Relaxed structures: amorphous As18Sb13Te56.6Se12.4

A learned potential made each cell by melting and quenching, and set its density. DFT then relaxed only the atoms.

A cell of the glass (As14Sb10Se10Te45), relaxed in r2SCAN-D3:
79
Lattice="13.8058 0 0 0 13.8058 0 0 0 13.8058" pbc="T T T"
Se 8.432 2.795 0.021
Te 5.601 7.466 0.833
Te 1.576 0.027 0.855
As 8.683 0.522 0.891
Te 12.405 6.946 1.214
Te 9.528 6.967 1.207
Se 1.641 9.893 1.225
As 3.19 11.794 1.249
Te 6.203 13.225 1.208
Te 1.898 6.241 1.364
Te 12.221 3.492 1.533
Se 4.341 2.3 1.663
Sb 13.239 12.148 1.776
Te 11.54 0.727 1.909
Te 10.135 11.092 1.926
Sb 9.385 4.21 2.002
Te 6.525 9.556 2.379
Te 6.52 5.597 2.631
Sb 4.512 3.849 3.708
Te 12.855 8.136 3.695
Te 7.907 1.632 3.755
As 0.883 0.791 3.934
Te 1.942 5.03 3.875
Te 4.138 9.48 4.348
Te 3.467 0.424 4.414
Te 0.147 12.176 4.543
As 11.945 5.968 4.812
Te 10.473 2.216 4.949
Te 7.315 12.989 5.018
Te 9.585 6.792 5.542
Te 10.052 10.036 5.856
Sb 10.71 13.071 5.914
Te 13.723 2.053 6.11
Te 6.337 9.553 6.084
Se 5.454 5.796 6.262
Te 2.429 8.296 6.311
Te 3.388 12.522 6.536
Te 9.369 4.113 6.673
Te 12.629 9.69 6.859
Te 13.384 5.931 7.086
Te 4.902 2.396 7.371
Sb 3.365 4.735 7.408
Te 8.408 13.525 7.477
As 5.227 7.768 7.635
Te 12.671 0.029 7.857
As 12.251 3.863 8.352
As 11.606 7.774 8.402
Sb 3.123 0.646 8.607
Te 7.736 7.267 8.62
Te 2.079 9.979 8.629
Te 9.494 9.716 9.408
As 10.546 4.93 9.85
Sb 1.479 7.437 9.808
Te 5.483 13.415 9.788
Sb 6.645 3.744 9.856
Te 0.634 3.82 9.874
Te 11.774 11.568 9.877
Te 4.179 5.346 10.047
Te 9.706 2.437 10.163
Se 12.761 7.875 10.493
Sb 6.684 7.378 11.247
As 6.053 1.562 11.43
Te 13.658 1.671 11.414
Te 1.605 11.58 11.466
Se 3.738 1.916 11.966
Se 11.604 4.932 12.028
Te 9.258 8.408 11.985
Te 8.818 13.386 12.048
Se 7.252 5.021 12.087
As 11.394 12.879 12.108
Se 2.409 7.789 12.189
Se 5.222 10.162 12.332
As 11.296 2.62 12.452
As 3.9 12.125 12.709
As 0.779 9.466 12.804
Te 11.432 10.559 13.364
As 3.977 3.722 13.527
Te 1.366 4.003 13.618
Sb 7.351 10.933 13.786

A cell of the glass (As15Sb11Se10Te46), relaxed in r2SCAN-D3:
82
Lattice="13.9677 0 0 0 13.9677 0 0 0 13.9677" pbc="T T T"
As 4.436 13.757 0.039
Te 6.256 6.466 0.13
Sb 9.78 3.803 0.152
Te 1.787 13.863 0.265
Te 5.254 2.255 0.552
Se 9.171 9.061 0.581
Te 2.544 5.982 0.994
As 6.775 8.833 1.161
Te 8.972 0.943 1.305
As 1.903 9.742 1.256
Sb 9.14 11.794 1.264
Te 7.556 4.777 1.843
Te 12.525 7.234 2.019
Te 13.777 3.604 2.313
Te 13.472 9.848 2.269
Se 12.317 0.48 2.378
Te 2.123 12.142 2.421
As 3.553 2.473 2.521
Te 6.686 11.96 2.691
As 0.74 6.027 2.931
Te 11.171 4.234 3.075
Te 3.399 8.534 3.104
Se 7.321 7.95 3.303
As 10.438 1.507 3.419
As 4.728 4.413 3.615
Se 4.053 0.63 4.022
Te 10.459 10.346 3.993
Sb 0.27 0.797 4.096
Sb 7.561 10.185 4.644
Te 6.801 3.211 4.688
Se 9.763 6.864 5.39
Te 2.505 9.742 5.412
Te 2.902 3.976 5.495
Te 10.199 13.054 5.574
As 13.086 8.76 5.924
Te 13.043 12.708 5.855
Te 13.24 2.593 6.016
Te 5.607 6.948 6.141
Te 4.744 11.305 6.235
Sb 4.927 1.847 6.253
As 10.6 8.883 6.29
Te 6.978 13.569 6.33
Se 13.566 6.482 6.436
Sb 11.256 5.386 7.165
Te 3.247 6.312 7.337
Te 2.046 13.744 7.36
As 13.377 0.62 7.741
Te 10.252 1.101 7.674
Te 8.266 4.261 7.862
As 7.485 6.843 8.011
Te 13.303 10.076 8.242
Te 6.026 10.039 8.639
Te 8.73 11.038 8.764
Sb 7.999 13.816 8.939
Se 10.779 7.237 9.009
Te 2.979 8.938 8.953
Se 12.937 4.036 9.113
Te 5.964 3.201 9.209
Te 2.953 2.846 9.441
Sb 13.31 7.683 9.702
As 1.606 12.892 9.797
Te 11.576 12.576 10.119
As 11.156 2.953 10.199
Te 6.26 6.342 10.285
As 3.934 12.101 10.328
Sb 9.435 4.978 10.714
Te 2.175 5.262 10.733
Te 1.204 1.216 10.99
Te 5.014 0.218 11.507
Te 6.524 8.881 11.53
Te 3.082 8.249 11.652
As 13.276 11.61 11.835
Sb 9.247 9.824 11.894
Te 8.013 2.881 12.013
Te 12.856 8.993 12.186
Sb 10.476 0.086 12.436
Te 3.072 10.953 12.533
Te 12.205 2.431 12.57
Se 8.1 12.044 12.778
Te 10.741 6.21 12.922
Te 0.957 4.531 13.1
Se 12.052 12.385 13.787

A cell of the glass (As14Sb10Se10Te45), relaxed in r2SCAN-D3:
79
Lattice="13.8058 0 0 0 13.8058 0 0 0 13.8058" pbc="T T T"
As 3.106 9.618 0.123
As 1.662 7.608 0.159
Se 5.127 2.877 0.314
Te 11.934 6.438 0.373
Sb 8.48 12.078 0.637
Te 13.241 8.878 0.687
Te 11.107 1.801 0.814
Te 6.094 10.825 1.458
Te 8.123 4.85 1.562
Te 8.585 1.192 1.938
As 4.669 6.39 1.894
Te 1.758 4.23 2.03
Te 4.158 0.248 2.325
As 2.397 7.217 2.49
Se 9.401 8.534 2.613
As 3.33 9.619 2.592
Te 11.384 11.81 2.823
Te 1.165 11.028 3.025
Te 12.964 3.849 3.576
As 5.708 7.827 3.598
Sb 8.12 6.59 3.794
Te 10.507 0.386 3.87
Te 7.044 11.785 3.981
Te 0.813 0.857 4.2
As 2.713 12.814 4.173
Se 6.442 3.175 4.332
Sb 9.424 10.286 4.538
As 12.066 6.947 4.735
Te 5.145 1.216 5.473
Te 10.776 3.327 5.516
Te 0.322 5.45 5.525
Te 4.212 6.758 5.502
As 10.235 5.854 6.058
Se 12.022 8.913 6.099
Sb 0.946 9.157 6.226
As 3.466 3.04 6.356
Te 6.756 4.594 6.441
Se 8.228 12.894 6.41
Te 7.74 8.551 6.456
Te 12.121 12.705 6.497
Te 1.241 1.698 6.747
Te 4.049 9.307 6.683
As 8.296 2.7 7.523
Te 0.695 11.701 7.474
Te 4.024 12.484 7.622
Sb 11.518 4.967 8.233
Te 6.829 11.917 8.31
Te 9.284 9.671 8.441
Te 2.276 5.865 8.478
As 0.62 7.87 8.647
Te 10.311 13.371 8.585
Te 4.153 3.164 8.96
Te 6.404 1.595 9.094
Se 6.725 6.506 9.109
Se 9.272 4.033 9.27
Sb 4.176 7.988 9.526
Te 12.028 1.254 10.141
Te 11.193 7.204 10.1
Se 1.879 9.206 10.175
Te 12.452 10.801 10.312
Te 1.131 0.286 10.391
Te 3.797 12.91 10.386
Sb 8.024 8.427 10.689
Te 5.723 10.16 10.94
Sb 6.176 4.986 11.208
Te 13.03 5.843 11.764
As 0.581 11.845 11.766
Se 4.09 6.408 11.958
As 10.929 12.123 11.999
Te 10.535 2.735 12.11
Te 7.278 13.269 12.123
Sb 3.334 1.934 12.457
Te 8.42 6.01 12.825
Te 9.646 9.927 12.845
Te 7.381 2.154 12.877
Te 0.935 3.213 13.452
Se 12.835 12.55 13.456
Sb 5.338 8.15 13.701
Te 2.977 13.216 13.747

A cell of the glass (As15Sb11Se10Te46), relaxed in r2SCAN-D3:
82
Lattice="13.9677 0 0 0 13.9677 0 0 0 13.9677" pbc="T T T"
Se 3.12 2.252 0.076
As 0.24 3.702 0.413
As 2.428 12.142 0.563
Sb 3.536 4.887 0.74
Te 6.831 7.524 1.024
Te 4.901 0.744 1.129
Te 12.241 8.17 1.175
Te 9.722 6.575 1.335
As 11.939 3.822 1.383
Te 3.862 8.021 1.48
Te 8.397 12.861 1.539
Te 0.911 0.122 1.643
Te 0.956 10.321 1.833
Te 6.101 11.412 1.813
Sb 12.85 12.199 2.227
Te 1.169 5.084 2.422
Te 5.73 4.534 2.502
Te 12.456 1.864 3.128
As 6.966 9.198 3.067
Te 9.497 9.599 3.158
Te 4.835 2.061 3.533
Te 8.589 3.071 3.71
Sb 10.371 5.124 3.84
Sb 9.086 13.555 4.225
Te 3.826 7.968 4.351
Te 3.666 10.67 4.941
Te 2.574 13.939 5.015
Te 6.349 13.667 5.08
As 2.047 3.472 5.313
Te 12.702 7.256 5.327
Te 12.36 9.975 5.343
As 9.229 11.034 5.334
Te 13.295 3.394 5.353
Se 12.493 13.549 5.561
As 0.991 10.482 5.902
Te 9.314 6.658 6.013
Te 6.601 10.868 6.043
As 6.67 6.377 6.059
Se 5.898 4.112 6.461
Sb 7.806 1.984 6.85
Te 2.323 5.565 6.939
Sb 0.667 12.928 6.938
As 11.436 1.43 6.989
Te 2.98 1.815 7.116
Te 9.549 13.707 7.835
Te 12.826 5.627 7.987
Te 1.049 9.109 8.147
Te 4.004 8.339 8.355
As 13.349 1.368 8.64
Te 6.628 7.138 8.594
Te 9.69 3.351 8.812
As 10.285 5.94 8.797
Se 6.197 1.309 8.918
Te 3.448 12.476 8.948
Se 9.061 10.328 8.97
Te 11.314 9.207 9.075
Sb 5.892 4.333 9.236
Te 2.985 4.344 9.306
Te 13.393 11.221 9.386
Sb 5.476 10.566 9.505
Te 13.322 3.537 10.021
Te 12.052 13.795 10.413
Sb 8.167 1.08 10.646
As 9.285 11.31 11.252
Te 3.233 13.945 11.27
Te 10.994 5.964 11.592
Te 7.015 12.552 11.636
Se 8.396 5.807 11.871
Se 0.437 8.809 11.931
Te 3.538 7.617 11.973
Te 5.348 5.456 12.076
Te 4.914 9.988 12.22
As 1.467 12.224 12.205
Sb 11.484 8.839 12.257
Se 6.769 2.369 12.423
Se 8.868 9.413 12.601
Se 0.258 5.444 12.677
As 13.653 13.939 12.656
Te 10.714 2.433 13.488
Te 11.793 12.302 13.559
Sb 8.33 3.947 13.791
As 0.626 7.505 13.879

A cell of the glass (As14Sb10Se10Te45), relaxed in r2SCAN-D3:
79
Lattice="13.8058 0 0 0 13.8058 0 0 0 13.8058" pbc="T T T"
Te 2.719 11.882 0.185
Sb 12.147 7.815 0.26
Te 5.889 1.498 0.41
As 0.295 2.718 0.637
Te 5.86 8.333 0.631
Te 12.407 10.608 0.685
Te 3.051 8.321 0.898
Te 7.022 11.378 1.26
Te 8.119 0.281 1.535
Te 12.269 13.738 1.499
Te 3.865 4.703 1.577
As 1.212 4.827 1.582
Te 9.81 7.392 1.837
Te 10.52 3.615 1.995
Te 4.569 11.956 2.362
Se 0.247 7.707 2.472
As 12.676 2.246 2.631
Te 2.103 1.046 2.659
Sb 4.697 2.319 2.883
Sb 13.175 10.01 3.345
Te 6.073 7.765 3.427
Sb 3.283 7.317 3.501
Te 10.529 12.988 3.5
Se 1.555 11.43 3.572
Te 7.225 4.224 3.876
Se 0.712 4.62 3.936
Te 9.489 9.563 4.093
As 9.39 2.684 4.27
Sb 11.533 6.075 4.549
As 1.221 2.363 4.698
As 6.311 0.194 4.859
As 6.577 11.5 4.984
Te 2.457 9.66 5.227
Te 9.329 7.371 5.792
Te 3.781 3.124 5.869
Se 13.338 7.359 6.019
Te 12.291 12.173 6
Te 4.079 0.186 6.227
Te 8.901 11.477 6.194
Te 10.637 3.947 6.253
As 6.38 4.064 6.331
Te 5.673 6.756 6.511
Te 8.095 1.115 6.657
Te 2.923 6.736 6.806
Sb 12.841 1.38 6.899
Te 4.657 10.97 6.906
As 11.942 8.814 7.326
Se 1.184 0.243 7.908
Te 13.723 10.777 7.94
Te 13.763 3.89 8.053
Se 11.106 0.413 8.768
Sb 2.219 2.435 8.847
Te 6.681 0.747 9.007
Te 6.664 11.801 9.095
Te 1.985 7.726 9.548
Te 11.841 7.429 9.555
Se 8.94 3.702 9.651
Se 4.503 4.6 9.873
Te 7.429 7.367 9.983
Te 10.143 9.547 10.129
Te 2.661 11.758 10.227
Sb 12.232 12.016 10.548
As 11.783 1.866 10.64
Te 4.327 8.662 10.595
Sb 9.418 5.815 11.315
As 5.489 6.299 11.329
Te 0.834 5.798 11.414
Se 13.46 0.34 11.502
Se 2.016 2.214 11.493
Sb 7.954 2.371 11.622
As 3.108 4.329 11.828
Te 0.713 10.564 11.891
Te 6.41 11.648 12.085
Te 9.807 12.542 12.076
As 4.061 13.055 12.078
As 10.254 1.281 12.531
Te 9.499 8.577 12.954
Te 12.383 4.281 13.117
Te 7.805 4.657 13.306

A cell of the glass (As15Sb11Se10Te46), relaxed in r2SCAN-D3:
82
Lattice="13.9677 0 0 0 13.9677 0 0 0 13.9677" pbc="T T T"
Te 2.601 10.587 0.019
Te 6.801 8.76 0.089
Sb 3.133 7.629 0.218
Te 12.94 1.502 0.303
Te 0.854 13.156 0.408
Te 7.004 12.364 0.509
As 6.159 0.826 0.897
As 13.721 4.101 0.986
Te 0.574 7.221 1.439
Sb 11.21 8.501 1.455
Te 10.736 11.316 1.582
Te 2.614 2.15 1.825
Te 11.348 4.89 1.857
Se 8.045 1.447 2.328
Te 4.144 4.385 2.324
Te 8.555 7.87 2.256
As 4.088 10.626 2.254
Te 4.333 0.129 2.69
Te 4.298 7.861 2.947
Sb 13.81 12.258 2.968
Te 11.62 0.42 3.188
Te 6.974 11.827 3.658
Se 12.121 8.391 3.944
As 6.735 2.454 4.078
Te 7.566 4.988 4.091
Sb 1.608 7.685 4.118
Te 2.276 10.788 4.106
Sb 9.56 10.766 4.107
Sb 13.514 2.075 4.578
Se 1.6 5.071 4.564
As 10.353 6.815 4.621
Te 1.366 13.913 4.636
Te 10.895 12.848 5.484
Te 11.507 4.66 5.565
Se 8.014 1.672 5.945
Se 3.701 2.182 5.855
As 4.553 4.45 5.978
Te 6.856 8.154 5.978
Te 6.899 10.898 6.422
Sb 8.215 4.143 6.81
As 2.404 5.245 6.828
Te 13.473 10.139 6.897
Se 12.502 1.535 6.979
Te 9.356 7.556 6.969
Te 3.092 7.789 7.032
Te 3.733 11.612 7.175
Te 1.023 12.258 7.878
Se 5.841 4.467 7.967
As 13.794 3.242 8.115
Te 2.869 1.612 8.198
Te 11.867 5.131 8.332
Sb 0.448 7.907 8.409
As 5.269 0.732 8.684
Te 8.547 13.246 8.677
Sb 10.667 10.675 9.25
As 4.738 12.4 9.496
As 10.185 1.003 9.818
Te 7.138 9.027 9.901
Te 8.582 3.117 9.982
Se 1.848 5.12 10.02
Te 11.867 8.158 10.319
As 1.701 9.335 10.317
Te 12.525 12.528 10.26
Te 13.749 1.997 10.416
Se 7.332 6.57 10.517
Te 2.435 12.899 10.685
Te 3.327 7.319 10.938
Te 5.762 1.647 11.125
Te 10.768 4.301 11.357
Sb 7.474 12.906 11.497
Te 5.109 9.701 11.712
As 1.218 3.708 11.807
Te 9.523 10.676 11.892
Te 13.743 9.125 12.089
As 9.598 0.488 12.173
Te 3.564 0.659 12.589
As 11.252 12.627 12.598
Se 13.404 5.125 12.784
Sb 8.51 6.789 12.848
Te 4.585 5.032 13.625
Te 7.419 4.348 13.806
Te 10.137 3.066 13.961
